Relaxed crystal structures

Ba2Sr2In2N (I41/amd), relaxed in r2SCAN+rVV10:
{"group": "I4_1/amd", "origin": 2, "cell": {"a": 5.314, "c": 31.226}, "sites": [["Ba", "8e", 0, 0.25, 0.7916], ["Sr", "8e", 0, 0.25, 0.1262], ["In", "8e", 0, 0.25, 0.2863], ["N", "4a", 0, 0.75, 0.125]]}

In3N2 (P3m1), relaxed in r2SCAN+rVV10:
{"group": "P3m1", "cell": {"a": 3.543, "c": 24.586}, "sites": [["In", "1a", 0, 0, 0], ["N", "1a", 0, 0, 0.0883], ["In", "1b", "1/3", "2/3", 0.1173], ["N", "1b", "1/3", "2/3", 0.2049], ["In", "1a", 0, 0, 0.2333], ["N", "1a", 0, 0, 0.3212], ["In", "1b", "1/3", "2/3", 0.3493], ["N", "1b", "1/3", "2/3", 0.4373], ["In", "1a", 0, 0, 0.4652], ["N", "1a", 0, 0, 0.5534], ["In", "1b", "1/3", "2/3", 0.581], ["N", "1b", "1/3", "2/3", 0.6694], ["In", "1a", 0, 0, 0.6984], ["In", "1a", 0, 0, 0.8154], ["In", "1c", "2/3", "1/3", 0.9069]]}

In3N2 (P3m1), relaxed in PBEsol:
{"group": "P3m1", "cell": {"a": 3.537, "c": 24.655}, "sites": [["In", "1a", 0, 0, 0], ["N", "1a", 0, 0, 0.0883], ["In", "1b", "1/3", "2/3", 0.1171], ["N", "1b", "1/3", "2/3", 0.2046], ["In", "1a", 0, 0, 0.233], ["N", "1a", 0, 0, 0.3206], ["In", "1b", "1/3", "2/3", 0.3489], ["N", "1b", "1/3", "2/3", 0.4366], ["In", "1a", 0, 0, 0.4647], ["N", "1a", 0, 0, 0.5526], ["In", "1b", "1/3", "2/3", 0.5805], ["N", "1b", "1/3", "2/3", 0.6686], ["In", "1a", 0, 0, 0.6977], ["In", "1a", 0, 0, 0.8142], ["In", "1c", "2/3", "1/3", 0.9062]]}

In5N4 (R-3m), relaxed in r2SCAN+rVV10:
{"group": "R-3m", "cell": {"a": 3.512, "c": 86.35}, "sites": [["In", "6c", 0, 0, 0.0167], ["N", "6c", 0, 0, 0.3591], ["In", "6c", 0, 0, 0.384], ["N", "6c", 0, 0, 0.0591], ["In", "6c", 0, 0, 0.084], ["N", "6c", 0, 0, 0.4257], ["In", "6c", 0, 0, 0.4506], ["N", "6c", 0, 0, 0.1256], ["In", "6c", 0, 0, 0.1509]]}

In2N (P-3m1), relaxed in r2SCAN+rVV10:
{"group": "P-3m1", "cell": {"a": 3.562, "c": 10.716}, "sites": [["In", "2c", 0, 0, 0.1321], ["N", "2d", "1/3", "2/3", 0.2102], ["In", "2d", "1/3", "2/3", 0.4055]]}

In5N4 (R3m), relaxed in r2SCAN+rVV10:
{"group": "R3m", "cell": {"a": 3.544, "c": 83.417}, "sites": [["In", "3a", 0, 0, 0], ["N", "3a", 0, 0, 0.0256], ["In", "3a", 0, 0, 0.3677], ["N", "3a", 0, 0, 0.3934], ["In", "3a", 0, 0, 0.0686], ["N", "3a", 0, 0, 0.0944], ["In", "3a", 0, 0, 0.4362], ["N", "3a", 0, 0, 0.462], ["In", "3a", 0, 0, 0.137], ["N", "3a", 0, 0, 0.1629], ["In", "3a", 0, 0, 0.5045], ["N", "3a", 0, 0, 0.5305], ["In", "3a", 0, 0, 0.2052], ["N", "3a", 0, 0, 0.2313], ["In", "3a", 0, 0, 0.5726], ["N", "3a", 0, 0, 0.5988], ["In", "3a", 0, 0, 0.2738], ["In", "3a", 0, 0, 0.3082]]}

In4N3 (P-4m2), relaxed in r2SCAN+rVV10:
{"group": "P-4m2", "cell": {"a": 3.493, "c": 29.329}, "sites": [["N", "1a", 0, 0, 0], ["In", "2g", 0, 0.5, 0.043], ["N", "2f", 0.5, 0.5, 0.0861], ["In", "2g", 0, 0.5, 0.871], ["N", "2e", 0, 0, 0.1721], ["In", "2g", 0, 0.5, 0.215], ["N", "2f", 0.5, 0.5, 0.2582], ["In", "2g", 0, 0.5, 0.699], ["N", "2e", 0, 0, 0.3442], ["In", "2g", 0, 0.5, 0.3893], ["In", "2g", 0, 0.5, 0.5376]]}

In4N3 (I-4m2), relaxed in r2SCAN+rVV10:
{"group": "I-4m2", "cell": {"a": 3.522, "c": 58.427}, "sites": [["In", "4e", 0, 0, 0.0572], ["In", "4e", 0, 0, 0.1432], ["In", "4e", 0, 0, 0.2286], ["In", "4e", 0, 0, 0.3141], ["In", "4e", 0, 0, 0.3995], ["In", "4f", 0, 0.5, 0.516], ["N", "2c", 0, 0.5, 0.25], ["N", "4f", 0, 0.5, 0.0789], ["N", "4f", 0, 0.5, 0.1645], ["N", "4f", 0, 0.5, 0.6217], ["N", "4f", 0, 0.5, 0.7072]]}

In14N9 (I-4m2), relaxed in r2SCAN+rVV10:
{"group": "I-4m2", "cell": {"a": 3.505, "c": 67.495}, "sites": [["In", "4e", 0, 0, 0.0821], ["In", "4e", 0, 0, 0.157], ["In", "4e", 0, 0, 0.2314], ["In", "4e", 0, 0, 0.3058], ["In", "4e", 0, 0, 0.3802], ["In", "4f", 0, 0.5, 0.5466], ["In", "4f", 0, 0.5, 0.0165], ["N", "2c", 0, 0.5, 0.25], ["N", "4f", 0, 0.5, 0.101], ["N", "4f", 0, 0.5, 0.1755], ["N", "4f", 0, 0.5, 0.6383], ["N", "4f", 0, 0.5, 0.7128]]}

In3N2 (P3m1), relaxed in r2SCAN+rVV10:
{"group": "P3m1", "cell": {"a": 3.538, "c": 32.731}, "sites": [["In", "1a", 0, 0, 0], ["N", "1a", 0, 0, 0.0662], ["In", "1b", "1/3", "2/3", 0.0881], ["N", "1b", "1/3", "2/3", 0.1539], ["In", "1a", 0, 0, 0.1754], ["N", "1a", 0, 0, 0.2413], ["In", "1b", "1/3", "2/3", 0.2626], ["N", "1b", "1/3", "2/3", 0.3286], ["In", "1a", 0, 0, 0.3498], ["N", "1a", 0, 0, 0.4159], ["In", "1b", "1/3", "2/3", 0.4369], ["N", "1b", "1/3", "2/3", 0.5031], ["In", "1a", 0, 0, 0.5241], ["N", "1a", 0, 0, 0.5903], ["In", "1b", "1/3", "2/3", 0.6112], ["N", "1b", "1/3", "2/3", 0.6775], ["In", "1a", 0, 0, 0.6995], ["In", "1a", 0, 0, 0.7876], ["In", "1c", "2/3", "1/3", 0.8575], ["In", "1b", "1/3", "2/3", 0.9294]]}

In13N8 (R3m), relaxed in r2SCAN+rVV10:
{"group": "R3m", "cell": {"a": 3.523, "c": 107.066}, "sites": [["In", "3a", 0, 0, 0], ["N", "3a", 0, 0, 0.0204], ["In", "3a", 0, 0, 0.3604], ["N", "3a", 0, 0, 0.3805], ["In", "3a", 0, 0, 0.0538], ["N", "3a", 0, 0, 0.074], ["In", "3a", 0, 0, 0.4139], ["N", "3a", 0, 0, 0.4341], ["In", "3a", 0, 0, 0.1073], ["N", "3a", 0, 0, 0.1275], ["In", "3a", 0, 0, 0.4674], ["N", "3a", 0, 0, 0.4876], ["In", "3a", 0, 0, 0.1608], ["N", "3a", 0, 0, 0.181], ["In", "3a", 0, 0, 0.5209], ["N", "3a", 0, 0, 0.5411], ["In", "3a", 0, 0, 0.2147], ["In", "3a", 0, 0, 0.2415], ["In", "3a", 0, 0, 0.9301], ["In", "3a", 0, 0, 0.6196], ["In", "3a", 0, 0, 0.3099]]}

In17N12 (R3m), relaxed in r2SCAN+rVV10:
{"group": "R3m", "cell": {"a": 3.528, "c": 141.181}, "sites": [["In", "3a", 0, 0, 0], ["N", "3a", 0, 0, 0.0155], ["In", "3a", 0, 0, 0.3538], ["N", "3a", 0, 0, 0.3691], ["In", "3a", 0, 0, 0.0408], ["N", "3a", 0, 0, 0.0561], ["In", "3a", 0, 0, 0.3944], ["N", "3a", 0, 0, 0.4097], ["In", "3a", 0, 0, 0.0813], ["N", "3a", 0, 0, 0.0966], ["In", "3a", 0, 0, 0.4349], ["N", "3a", 0, 0, 0.4502], ["In", "3a", 0, 0, 0.1218], ["N", "3a", 0, 0, 0.1371], ["In", "3a", 0, 0, 0.4754], ["N", "3a", 0, 0, 0.4907], ["In", "3a", 0, 0, 0.1623], ["N", "3a", 0, 0, 0.1776], ["In", "3a", 0, 0, 0.5159], ["N", "3a", 0, 0, 0.5312], ["In", "3a", 0, 0, 0.2028], ["N", "3a", 0, 0, 0.2181], ["In", "3a", 0, 0, 0.5564], ["N", "3a", 0, 0, 0.5717], ["In", "3a", 0, 0, 0.2436], ["In", "3a", 0, 0, 0.264], ["In", "3a", 0, 0, 0.9473], ["In", "3a", 0, 0, 0.6312], ["In", "3a", 0, 0, 0.3157]]}

In17N12 (P-4m2), relaxed in r2SCAN+rVV10:
{"group": "P-4m2", "cell": {"a": 3.507, "c": 41.268}, "sites": [["In", "2g", 0, 0.5, 0.027], ["In", "2g", 0, 0.5, 0.9235], ["In", "2e", 0, 0, 0.1343], ["In", "2f", 0.5, 0.5, 0.1959], ["In", "2e", 0, 0, 0.2567], ["In", "2f", 0.5, 0.5, 0.3176], ["In", "2e", 0, 0, 0.3784], ["In", "2f", 0.5, 0.5, 0.4392], ["In", "1d", 0, 0, 0.5], ["N", "2g", 0, 0.5, 0.1653], ["N", "2g", 0, 0.5, 0.7739], ["N", "2g", 0, 0.5, 0.287], ["N", "2g", 0, 0.5, 0.6521], ["N", "2g", 0, 0.5, 0.4087], ["N", "2g", 0, 0.5, 0.5304]]}
